Relaxed point defects in LuOF (R-3m)

Each is one defect in a periodic cell, named by the atoms that it adds and removes. Nearby atoms may have rearranged, and its site needn't be the most stable one. Unless it was free, the lattice is the bulk crystal's, which may come from another functional.

One interstitial Li atom (F50LiLu50O50, charge +1), relaxed in r2SCAN:
151
Lattice="-9.3065 -5.3731 6.1883 0 10.7463 6.1883 -9.3065 5.3731 -6.1883" pbc="T T T"
O -9.304 5.377 -3.95
O -9.305 3.218 -2.252
O -5.585 3.216 -2.253
O -11.176 6.455 -2.253
O -9.315 9.678 -2.254
O -13.027 3.227 -2.242
O -7.446 6.447 -2.159
Lu -9.369 5.341 -1.762
Lu -5.522 5.338 -1.763
Lu -7.447 8.667 -1.759
Lu -14.893 2.15 -1.712
Lu -11.174 2.145 -1.711
Lu -7.445 2.148 -1.71
Lu -3.715 2.144 -1.71
Lu -13.038 5.373 -1.71
Lu -11.17 8.6 -1.71
Lu -9.309 11.831 -1.71
F -16.752 1.076 -0.654
F -13.028 1.077 -0.665
F -9.304 1.079 -0.661
F -5.585 1.08 -0.661
F -1.862 1.077 -0.667
F -14.89 4.301 -0.665
F -11.159 4.306 -0.66
F -3.731 4.305 -0.662
F -13.026 7.524 -0.66
F -11.166 10.745 -0.66
F -7.446 10.736 -0.661
F -9.306 13.97 -0.667
F -7.442 4.354 -0.635
F -9.264 7.504 -0.642
F -5.635 7.495 -0.636
Li -7.432 6.435 0.018
F -9.259 5.406 0.635
F -5.628 5.401 0.64
F -7.448 8.546 0.644
F -14.89 2.151 0.668
F -11.165 2.155 0.66
F -7.446 2.162 0.661
F -3.726 2.155 0.662
F -13.025 5.375 0.661
F -11.159 8.593 0.662
F -9.305 11.818 0.662
Lu -16.752 1.076 1.711
Lu -13.02 1.082 1.692
Lu -9.309 1.067 1.711
Lu -5.582 1.067 1.711
Lu -1.871 1.082 1.691
Lu -14.882 4.305 1.693
Lu -11.17 4.3 1.711
Lu -3.721 4.299 1.711
Lu -13.038 7.527 1.713
Lu -7.446 10.75 1.711
Lu -11.175 10.754 1.712
Lu -9.307 13.961 1.692
Lu -7.445 4.225 1.764
Lu -9.369 7.56 1.761
Lu -5.52 7.561 1.764
O -14.893 0.003 2.238
O -11.168 0.003 2.243
O -7.446 0.004 2.243
O -3.723 0.003 2.244
O -16.752 3.221 2.241
O -13.024 3.229 2.242
O -1.867 3.229 2.242
O -14.889 6.449 2.244
O -7.444 6.446 2.152
O -13.028 9.672 2.244
O -11.167 12.897 2.244
O -7.445 12.891 2.242
O -9.316 3.223 2.253
O -5.576 3.221 2.254
O -11.175 6.444 2.253
O -3.715 6.444 2.255
O -9.307 9.682 2.254
O -5.584 9.683 2.254
O -11.169 -2.146 3.944
O -7.445 -2.146 3.944
O -13.022 1.082 3.936
O -9.308 1.078 3.945
O -5.583 1.077 3.945
O -14.883 4.302 3.936
O -11.173 4.297 3.946
O -7.446 4.304 3.949
O -3.718 4.297 3.947
O -16.752 7.522 3.945
O -13.029 7.522 3.946
O -9.301 7.521 3.947
O -5.589 7.521 3.949
O -1.862 7.523 3.945
O -14.89 10.748 3.944
O -11.167 10.749 3.946
O -3.724 10.749 3.945
O -7.446 10.754 3.947
Lu -9.304 -3.223 4.477
Lu -11.159 -0.001 4.478
Lu -7.445 0.002 4.478
Lu -13.028 3.227 4.477
Lu -9.316 3.22 4.497
Lu -5.575 3.22 4.498
Lu -11.176 6.444 4.495
Lu -7.445 6.448 4.476
Lu -3.714 6.444 4.498
Lu -14.889 6.457 4.477
Lu -16.752 9.676 4.476
Lu -13.029 9.673 4.478
Lu -9.307 9.683 4.495
Lu -5.584 9.684 4.497
Lu -1.861 9.673 4.478
F -9.308 -1.071 5.522
F -11.173 2.151 5.528
F -7.445 2.153 5.527
F -13.032 5.37 5.528
F -9.307 5.375 5.521
F -5.584 5.374 5.522
F -14.89 8.597 5.522
F -11.165 8.597 5.525
F -7.446 8.598 5.521
F -3.726 8.597 5.525
F -11.173 0.002 6.85
F -13.041 3.218 6.849
F -14.894 6.444 6.849
F -7.445 6.449 6.84
F -9.307 -3.221 6.856
F -7.445 -0.002 6.851
F -9.308 3.224 6.853
F -5.581 3.224 6.854
F -11.169 6.448 6.852
F -3.721 6.448 6.855
F -16.751 9.672 6.856
F -13.031 9.675 6.85
F -9.307 9.676 6.853
F -5.584 9.675 6.854
F -1.86 9.674 6.852
Lu -9.316 -1.067 7.88
Lu -11.159 2.153 7.9
Lu -7.445 2.151 7.899
Lu -13.023 5.381 7.899
Lu -9.304 5.376 7.899
Lu -5.587 5.376 7.9
Lu -14.89 8.588 7.879
Lu -11.167 8.599 7.898
Lu -7.445 8.596 7.899
Lu -3.723 8.599 7.899
O -9.308 1.077 8.431
O -11.17 4.299 8.431
O -7.445 4.299 8.431
O -13.029 7.523 8.431
O -9.307 7.524 8.431
O -5.584 7.524 8.432
O -9.307 5.375 10.132

One interstitial Li atom (F50LiLu50O50, charge -1), loosely relaxed in r2SCAN:
151
Lattice="-9.3065 -5.3731 6.1883 0 10.7463 6.1883 -9.3065 5.3731 -6.1883" pbc="T T T"
O -9.296 5.364 -3.945
O -9.303 3.212 -2.252
O -5.587 3.211 -2.252
O -11.153 6.46 -2.254
O -9.309 9.684 -2.258
O -13.021 3.204 -2.243
O -7.445 6.438 -2.147
Lu -11.17 2.134 -1.69
Lu -7.445 2.143 -1.714
Lu -3.719 2.133 -1.691
Lu -14.902 2.157 -1.714
Lu -9.359 5.338 -1.747
Lu -5.531 5.338 -1.746
Lu -12.999 5.35 -1.715
Lu -11.184 8.606 -1.711
Lu -7.446 8.657 -1.746
Lu -9.31 11.828 -1.72
F -13.049 1.055 -0.672
F -9.314 1.077 -0.661
F -5.574 1.077 -0.662
F -1.84 1.055 -0.674
F -14.883 4.261 -0.652
F -11.147 4.3 -0.659
F -3.742 4.299 -0.66
F -12.992 7.536 -0.652
F -7.444 10.74 -0.662
F -11.153 10.755 -0.659
F -9.302 13.967 -0.667
F -16.752 1.056 -0.646
F -7.444 4.34 -0.63
F -9.253 7.528 -0.646
F -5.642 7.523 -0.639
Li -7.446 6.342 0.089
F -11.212 2.145 0.64
F -7.443 2.144 0.577
F -3.677 2.144 0.64
F -9.271 5.446 0.619
F -5.616 5.439 0.624
F -14.899 2.124 0.671
F -13.044 5.382 0.65
F -11.141 8.614 0.666
F -7.448 8.577 0.651
F -9.299 11.82 0.659
Lu -16.751 1.064 1.712
Lu -13.006 1.078 1.691
Lu -1.883 1.078 1.691
Lu -14.896 4.3 1.676
Lu -11.221 4.325 1.713
Lu -3.67 4.325 1.713
Lu -13.046 7.534 1.686
Lu -7.445 10.747 1.717
Lu -11.171 10.762 1.712
Lu -9.308 13.959 1.694
Lu -9.214 1.123 1.786
Lu -5.675 1.122 1.786
Lu -7.444 4.082 1.844
Lu -9.359 7.562 1.767
Lu -5.53 7.561 1.767
O -7.445 -0.118 2.195
O -14.899 -0.009 2.244
O -11.175 0 2.243
O -3.715 -0.001 2.243
O -16.751 3.204 2.245
O -13.052 3.223 2.239
O -1.838 3.223 2.239
O -9.435 3.28 2.188
O -5.453 3.276 2.19
O -14.893 6.448 2.237
O -11.186 6.469 2.249
O -7.445 6.472 2.158
O -3.704 6.47 2.249
O -13.026 9.675 2.237
O -11.158 12.898 2.249
O -7.445 12.89 2.237
O -9.305 9.698 2.265
O -5.585 9.698 2.264
O -11.175 -2.169 3.944
O -7.445 -2.162 3.943
O -13.045 1.088 3.935
O -14.888 4.308 3.932
O -11.185 4.305 3.944
O -3.705 4.306 3.944
O -16.751 7.523 3.945
O -13.04 7.524 3.935
O -1.848 7.524 3.935
O -14.898 10.739 3.931
O -11.178 10.746 3.946
O -3.713 10.746 3.945
O -9.405 1.013 4.002
O -5.486 1.013 4.002
O -7.445 4.432 4.016
O -9.325 7.545 3.956
O -5.567 7.545 3.956
O -7.445 10.753 3.952
Lu -7.445 0.102 4.408
Lu -9.217 3.167 4.416
Lu -5.672 3.167 4.416
Lu -9.294 -3.217 4.474
Lu -11.199 -0.023 4.473
Lu -13.013 3.234 4.477
Lu -11.176 6.429 4.493
Lu -3.714 6.429 4.494
Lu -14.886 6.454 4.469
Lu -7.445 6.504 4.463
Lu -16.751 9.678 4.466
Lu -13.04 9.669 4.473
Lu -9.315 9.696 4.52
Lu -5.576 9.696 4.52
Lu -1.849 9.669 4.472
F -9.315 -1.112 5.536
F -11.204 2.162 5.537
F -13.044 5.382 5.53
F -9.343 5.401 5.534
F -5.547 5.401 5.535
F -14.893 8.594 5.522
F -11.193 8.599 5.523
F -7.446 8.619 5.53
F -3.696 8.598 5.523
F -7.444 2.142 5.599
F -11.154 0.007 6.841
F -7.444 -0.018 6.85
F -9.309 3.225 6.842
F -5.578 3.224 6.842
F -14.9 6.448 6.846
F -7.444 6.436 6.824
F -13.047 9.67 6.849
F -9.331 9.656 6.842
F -5.56 9.656 6.842
F -9.297 -3.248 6.861
F -13.056 3.241 6.853
F -11.196 6.457 6.854
F -3.692 6.457 6.856
F -16.751 9.662 6.852
F -1.843 9.669 6.851
Lu -9.3 -1.073 7.864
Lu -7.444 2.15 7.893
Lu -11.15 2.161 7.874
Lu -13.026 5.389 7.9
Lu -9.307 5.366 7.868
Lu -5.581 5.367 7.868
Lu -14.887 8.586 7.882
Lu -11.163 8.614 7.896
Lu -7.445 8.551 7.901
Lu -3.726 8.614 7.896
O -9.303 1.076 8.424
O -11.17 4.302 8.425
O -7.444 4.297 8.421
O -13.038 7.525 8.435
O -9.321 7.505 8.426
O -5.569 7.505 8.426
O -9.298 5.365 10.12
